Relaxed surfaces of V4W5Mo2 (C2/m)

Miller indices refer to the conventional cell with roughly a = 27.9 Å, b = 4.4 Å, c = 2.7 Å, beta = 93.8°. A slab's termination, or an adsorbate's site, needn't be the most stable one. Unless it was free, the lattice is the bulk crystal's, which may come from another functional.

A (51-2) slab (14 Mo, 28 V and 35 W atoms), relaxed in r2SCAN:
77
Lattice="9.1283 0 0 -1.5498 14.0655 0 0 0 22.4145" pbc="T T F"
Mo -0.156 2.391 7.533
W 2.176 3.672 7.543
W 6.886 6.218 7.522
W 0.098 7.52 7.54
W 4.781 10.076 7.546
V 4.541 4.941 7.598
V 2.447 8.776 7.584
Mo 7.133 11.354 7.551
V 0.355 12.677 7.609
W 2.679 13.885 7.559
V 6.611 1.063 7.659
Mo 4.704 2.553 8.648
W 7.067 3.828 8.635
W 2.611 6.386 8.643
W 4.979 7.681 8.636
V 7.339 8.973 8.65
Mo 2.885 11.518 8.648
W 0.001 0.02 8.668
V 2.393 1.263 8.701
V 0.299 5.126 8.667
W 0.536 10.245 8.651
V 5.254 12.799 8.696
W 4.956 0.206 9.935
V 7.308 1.463 9.93
Mo 0.53 2.771 9.907
W 2.878 4.04 9.922
V 5.227 5.321 9.917
W 7.575 6.598 9.915
W 0.795 7.895 9.931
V 3.137 9.164 9.913
W 5.489 10.447 9.927
Mo -1.289 11.722 9.928
V 1.044 13.025 9.925
W 0.803 0.433 11.207
V 3.152 1.704 11.216
Mo 5.505 2.99 11.195
W 7.849 4.258 11.199
V 1.073 5.542 11.215
W 3.418 6.825 11.207
W 5.766 8.107 11.208
V -1.017 9.391 11.199
W 1.335 10.674 11.215
Mo 3.679 11.942 11.219
V 6.031 13.228 11.199
W 5.777 0.661 12.479
V 8.139 1.907 12.489
Mo 1.344 3.211 12.486
W 3.694 4.486 12.487
V 6.046 5.768 12.502
W -0.74 7.037 12.483
W 1.608 8.334 12.5
V 3.957 9.611 12.498
W 6.306 10.892 12.493
Mo -0.475 12.162 12.508
V 1.875 13.47 12.485
W 1.604 0.847 13.746
V 3.93 2.133 13.718
V -0.244 9.806 13.748
V 6.79 13.67 13.714
Mo 6.298 3.415 13.767
W -0.48 4.687 13.763
V 1.845 5.959 13.765
W 4.205 7.252 13.779
W 6.572 8.547 13.771
W 2.117 11.105 13.779
Mo 4.48 12.379 13.767
V 8.828 2.255 14.806
V 6.737 6.156 14.831
V 4.643 9.991 14.817
V 2.573 13.869 14.755
W 6.504 1.047 14.856
Mo 2.051 3.578 14.864
W 4.402 4.856 14.869
W -0.043 7.413 14.874
W 2.297 8.714 14.892
W 7.008 11.261 14.871
Mo 0.211 12.541 14.881

A (51-2) slab with H2O added as an adsorbate (2 H, 14 Mo, 1 O, 28 V and 35 W atoms), relaxed in r2SCAN with the first 44 atoms held:
80
Lattice="9.1283 0 0 -1.5498 14.0655 0 0 0 22.4145" pbc="T T F"
Mo -0.156 2.391 6.283
W 2.176 3.672 6.293
V 4.541 4.941 6.348
W 6.886 6.218 6.272
W 0.098 7.52 6.29
V 2.447 8.776 6.334
W 4.781 10.076 6.296
Mo 7.133 11.354 6.301
W 2.679 13.885 6.309
V 6.611 1.063 6.409
V 0.355 12.677 6.359
W 0.001 0.02 7.418
Mo 4.704 2.553 7.398
W 7.067 3.828 7.385
V 0.299 5.126 7.417
W 2.611 6.386 7.393
W 4.979 7.681 7.386
V 7.339 8.973 7.4
W 0.536 10.245 7.401
Mo 2.885 11.518 7.398
V 5.254 12.799 7.446
V 2.393 1.263 7.451
W 4.956 0.206 8.685
V 7.308 1.463 8.68
Mo 0.53 2.771 8.657
W 2.878 4.04 8.672
V 5.227 5.321 8.667
W 7.575 6.598 8.665
W 0.795 7.895 8.681
V 3.137 9.164 8.663
W 5.489 10.447 8.677
Mo -1.289 11.722 8.678
V 1.044 13.025 8.675
Mo 5.505 2.99 9.945
W 7.849 4.258 9.949
V -1.017 9.391 9.949
V 6.031 13.228 9.949
W 0.803 0.433 9.957
V 3.152 1.704 9.966
V 1.073 5.542 9.965
W 3.418 6.825 9.957
W 5.766 8.107 9.958
W 1.335 10.674 9.965
Mo 3.679 11.942 9.969
W 5.778 0.661 11.23
V 8.141 1.914 11.24
Mo 1.345 3.214 11.237
W 3.695 4.487 11.237
V 6.029 5.758 11.229
W -0.744 7.035 11.243
W 6.307 10.892 11.241
V 1.875 13.472 11.238
W 1.612 8.334 11.253
V 3.959 9.613 11.251
Mo -0.476 12.162 11.258
W 1.605 0.848 12.495
V 3.929 2.135 12.472
Mo 6.299 3.425 12.517
W -0.492 4.696 12.516
V 1.841 5.965 12.525
W 4.214 7.248 12.528
W 6.568 8.538 12.521
V -0.24 9.792 12.508
W 2.121 11.101 12.528
Mo 4.481 12.38 12.517
V 6.792 13.673 12.467
V 2.574 13.873 13.505
W 6.504 1.047 13.603
V 8.837 2.273 13.551
Mo 2.035 3.583 13.618
W 4.419 4.867 13.621
W -0.019 7.428 13.642
W 2.301 8.711 13.649
V 4.667 9.993 13.568
W 7.007 11.249 13.623
Mo 0.204 12.532 13.628
V 6.717 6.148 13.655
O 7.732 6.91 15.488
H 7.299 7.707 15.833
H 8.023 6.338 16.212

A (51-2) slab with H2O added as an adsorbate (2 H, 14 Mo, 1 O, 28 V and 35 W atoms), relaxed in r2SCAN with the first 44 atoms held:
80
Lattice="9.1283 0 0 -1.5498 14.0655 0 0 0 22.4145" pbc="T T F"
Mo -0.156 2.391 6.283
W 2.176 3.672 6.293
V 4.541 4.941 6.348
W 6.886 6.218 6.272
W 0.098 7.52 6.29
V 2.447 8.776 6.334
W 4.781 10.076 6.296
Mo 7.133 11.354 6.301
W 2.679 13.885 6.309
V 6.611 1.063 6.409
V 0.355 12.677 6.359
W 0.001 0.02 7.418
Mo 4.704 2.553 7.398
W 7.067 3.828 7.385
V 0.299 5.126 7.417
W 2.611 6.386 7.393
W 4.979 7.681 7.386
V 7.339 8.973 7.4
W 0.536 10.245 7.401
Mo 2.885 11.518 7.398
V 5.254 12.799 7.446
V 2.393 1.263 7.451
W 4.956 0.206 8.685
V 7.308 1.463 8.68
Mo 0.53 2.771 8.657
W 2.878 4.04 8.672
V 5.227 5.321 8.667
W 7.575 6.598 8.665
W 0.795 7.895 8.681
V 3.137 9.164 8.663
W 5.489 10.447 8.677
Mo -1.289 11.722 8.678
V 1.044 13.025 8.675
Mo 5.505 2.99 9.945
W 7.849 4.258 9.949
V -1.017 9.391 9.949
V 6.031 13.228 9.949
W 0.803 0.433 9.957
V 3.152 1.704 9.966
V 1.073 5.542 9.965
W 3.418 6.825 9.957
W 5.766 8.107 9.958
W 1.335 10.674 9.965
Mo 3.679 11.942 9.969
W 5.778 0.662 11.229
V 8.14 1.914 11.24
Mo 1.343 3.214 11.237
W 3.692 4.485 11.234
V 6.03 5.76 11.219
W -0.745 7.032 11.245
V 3.961 9.612 11.246
W 6.306 10.889 11.243
V 1.875 13.473 11.237
W 1.611 8.334 11.251
Mo -0.478 12.162 11.26
W 1.603 0.85 12.495
V 3.929 2.137 12.474
Mo 6.301 3.426 12.513
W -0.498 4.699 12.528
V 1.846 5.961 12.518
W 4.216 7.248 12.524
W 6.574 8.529 12.535
V -0.239 9.798 12.501
W 2.121 11.106 12.526
Mo 4.481 12.382 12.518
V 6.792 13.674 12.466
V 2.573 13.875 13.505
W 6.504 1.05 13.603
V 8.834 2.267 13.556
Mo 2.039 3.588 13.621
W 4.407 4.855 13.613
W -0.008 7.429 13.623
W 2.317 8.719 13.643
V 4.652 9.99 13.565
W 7.004 11.241 13.624
Mo 0.201 12.538 13.628
V 6.73 6.156 13.696
H 6.378 7.639 15.628
O 6.82 6.777 15.744
H 6.273 6.251 16.343

A (51-2) slab with H2O added as an adsorbate (2 H, 14 Mo, 1 O, 28 V and 35 W atoms), relaxed in r2SCAN with the first 44 atoms held:
80
Lattice="9.1283 0 0 -1.5498 14.0655 0 0 0 22.4145" pbc="T T F"
Mo -0.156 2.391 6.283
W 2.176 3.672 6.293
V 4.541 4.941 6.348
W 6.886 6.218 6.272
W 0.098 7.52 6.29
V 2.447 8.776 6.334
W 4.781 10.076 6.296
Mo 7.133 11.354 6.301
W 2.679 13.885 6.309
V 6.611 1.063 6.409
V 0.355 12.677 6.359
W 0.001 0.02 7.418
Mo 4.704 2.553 7.398
W 7.067 3.828 7.385
V 0.299 5.126 7.417
W 2.611 6.386 7.393
W 4.979 7.681 7.386
V 7.339 8.973 7.4
W 0.536 10.245 7.401
Mo 2.885 11.518 7.398
V 5.254 12.799 7.446
V 2.393 1.263 7.451
W 4.956 0.206 8.685
V 7.308 1.463 8.68
Mo 0.53 2.771 8.657
W 2.878 4.04 8.672
V 5.227 5.321 8.667
W 7.575 6.598 8.665
W 0.795 7.895 8.681
V 3.137 9.164 8.663
W 5.489 10.447 8.677
Mo -1.289 11.722 8.678
V 1.044 13.025 8.675
Mo 5.505 2.99 9.945
W 7.849 4.258 9.949
V -1.017 9.391 9.949
V 6.031 13.228 9.949
W 0.803 0.433 9.957
V 3.152 1.704 9.966
V 1.073 5.542 9.965
W 3.418 6.825 9.957
W 5.766 8.107 9.958
W 1.335 10.674 9.965
Mo 3.679 11.942 9.969
W 5.778 0.658 11.232
V 8.131 1.909 11.24
Mo 1.344 3.209 11.236
W 3.696 4.485 11.237
W -0.741 7.037 11.233
W 1.607 8.333 11.249
V 3.956 9.611 11.249
W 6.305 10.892 11.242
V 1.865 13.464 11.231
V 6.046 5.771 11.25
Mo -0.48 12.161 11.256
W 1.602 0.849 12.494
V 3.944 2.127 12.463
Mo 6.301 3.409 12.525
W -0.481 4.689 12.512
V 1.846 5.958 12.515
W 4.206 7.251 12.529
W 6.571 8.548 12.524
V -0.241 9.802 12.495
W 2.113 11.101 12.53
Mo 4.472 12.376 12.511
V 6.782 13.678 12.476
V 2.528 13.855 13.5
V 8.826 2.261 13.552
Mo 2.059 3.58 13.611
W 4.398 4.855 13.619
V 6.736 6.153 13.581
W -0.046 7.413 13.625
W 2.296 8.713 13.641
V 4.643 10.006 13.567
W 7.001 11.258 13.622
Mo 0.189 12.539 13.633
W 6.544 1.047 13.659
H 4.942 13.253 15.471
O 6.298 0.116 15.721
H 6.971 0.38 16.363

A (51-2) slab with NH3 added as an adsorbate (3 H, 14 Mo, 1 N, 28 V and 35 W atoms), relaxed in r2SCAN with the first 44 atoms held:
81
Lattice="9.1283 0 0 -1.5498 14.0655 0 0 0 22.4145" pbc="T T F"
Mo -0.156 2.391 6.283
W 2.176 3.672 6.293
V 4.541 4.941 6.348
W 6.886 6.218 6.272
W 0.098 7.52 6.29
V 2.447 8.776 6.334
W 4.781 10.076 6.296
Mo 7.133 11.354 6.301
W 2.679 13.885 6.309
V 6.611 1.063 6.409
V 0.355 12.677 6.359
W 0.001 0.02 7.418
Mo 4.704 2.553 7.398
W 7.067 3.828 7.385
V 0.299 5.126 7.417
W 2.611 6.386 7.393
W 4.979 7.681 7.386
V 7.339 8.973 7.4
W 0.536 10.245 7.401
Mo 2.885 11.518 7.398
V 5.254 12.799 7.446
V 2.393 1.263 7.451
W 4.956 0.206 8.685
V 7.308 1.463 8.68
Mo 0.53 2.771 8.657
W 2.878 4.04 8.672
V 5.227 5.321 8.667
W 7.575 6.598 8.665
W 0.795 7.895 8.681
V 3.137 9.164 8.663
W 5.489 10.447 8.677
Mo -1.289 11.722 8.678
V 1.044 13.025 8.675
Mo 5.505 2.99 9.945
W 7.849 4.258 9.949
V -1.017 9.391 9.949
V 6.031 13.228 9.949
W 0.803 0.433 9.957
V 3.152 1.704 9.966
V 1.073 5.542 9.965
W 3.418 6.825 9.957
W 5.766 8.107 9.958
W 1.335 10.674 9.965
Mo 3.679 11.942 9.969
W 5.778 0.663 11.229
V 8.14 1.916 11.242
Mo 1.341 3.215 11.237
W 3.69 4.484 11.234
V 6.033 5.759 11.217
W -0.747 7.033 11.243
W 1.61 8.334 11.249
V 3.963 9.611 11.247
W 6.307 10.889 11.244
V 1.875 13.472 11.237
Mo -0.477 12.162 11.259
W 1.604 0.85 12.494
V 3.93 2.135 12.475
Mo 6.301 3.428 12.515
W -0.497 4.706 12.536
V 1.848 5.959 12.519
W 4.22 7.247 12.523
W 6.576 8.527 12.544
V -0.239 9.804 12.498
W 2.122 11.106 12.526
Mo 4.48 12.381 12.518
V 6.794 13.672 12.466
V 2.574 13.874 13.506
W 6.506 1.053 13.601
V 8.834 2.267 13.556
Mo 2.035 3.586 13.621
W 4.396 4.854 13.61
W -0.014 7.433 13.617
W 2.313 8.716 13.641
V 4.647 9.989 13.568
W 7.006 11.247 13.623
Mo 0.205 12.541 13.628
V 6.74 6.161 13.722
N 6.777 6.202 15.899
H 6.764 5.244 16.237
H 5.929 6.668 16.212
H 7.565 6.675 16.329

A (51-2) slab with NH3 added as an adsorbate (3 H, 14 Mo, 1 N, 28 V and 35 W atoms), relaxed in r2SCAN with the first 44 atoms held:
81
Lattice="9.1283 0 0 -1.5498 14.0655 0 0 0 22.4145" pbc="T T F"
Mo -0.156 2.391 6.283
W 2.176 3.672 6.293
V 4.541 4.941 6.348
W 6.886 6.218 6.272
W 0.098 7.52 6.29
V 2.447 8.776 6.334
W 4.781 10.076 6.296
Mo 7.133 11.354 6.301
W 2.679 13.885 6.309
V 6.611 1.063 6.409
V 0.355 12.677 6.359
W 0.001 0.02 7.418
Mo 4.704 2.553 7.398
W 7.067 3.828 7.385
V 0.299 5.126 7.417
W 2.611 6.386 7.393
W 4.979 7.681 7.386
V 7.339 8.973 7.4
W 0.536 10.245 7.401
Mo 2.885 11.518 7.398
V 5.254 12.799 7.446
V 2.393 1.263 7.451
W 4.956 0.206 8.685
V 7.308 1.463 8.68
Mo 0.53 2.771 8.657
W 2.878 4.04 8.672
V 5.227 5.321 8.667
W 7.575 6.598 8.665
W 0.795 7.895 8.681
V 3.137 9.164 8.663
W 5.489 10.447 8.677
Mo -1.289 11.722 8.678
V 1.044 13.025 8.675
Mo 5.505 2.99 9.945
W 7.849 4.258 9.949
V -1.017 9.391 9.949
V 6.031 13.228 9.949
W 0.803 0.433 9.957
V 3.152 1.704 9.966
V 1.073 5.542 9.965
W 3.418 6.825 9.957
W 5.766 8.107 9.958
W 1.335 10.674 9.965
Mo 3.679 11.942 9.969
W 5.776 0.657 11.216
V 8.132 1.905 11.243
Mo 1.344 3.21 11.236
W 3.697 4.484 11.237
W -0.741 7.037 11.234
V 3.956 9.611 11.248
W 6.305 10.895 11.244
V 1.869 13.467 11.227
V 6.045 5.769 11.252
W 1.607 8.333 11.25
Mo -0.479 12.162 11.257
W 1.604 0.848 12.496
V 3.944 2.127 12.458
Mo 6.304 3.397 12.536
W -0.48 4.688 12.513
V 1.846 5.958 12.515
W 4.204 7.252 12.53
W 6.57 8.547 12.523
V -0.243 9.806 12.496
W 2.117 11.103 12.53
Mo 4.479 12.389 12.511
V 6.781 13.682 12.486
V 2.54 13.857 13.477
V 8.837 2.261 13.55
Mo 2.059 3.578 13.613
W 4.395 4.851 13.618
V 6.732 6.147 13.58
W -0.048 7.413 13.625
W 2.294 8.712 13.642
V 4.641 10 13.561
W 7.006 11.257 13.622
Mo 0.198 12.541 13.634
W 6.533 1.056 13.689
N 6.203 0.783 15.93
H 4.587 13.857 16.147
H 5.349 1.239 16.24
H 6.972 1.167 16.47
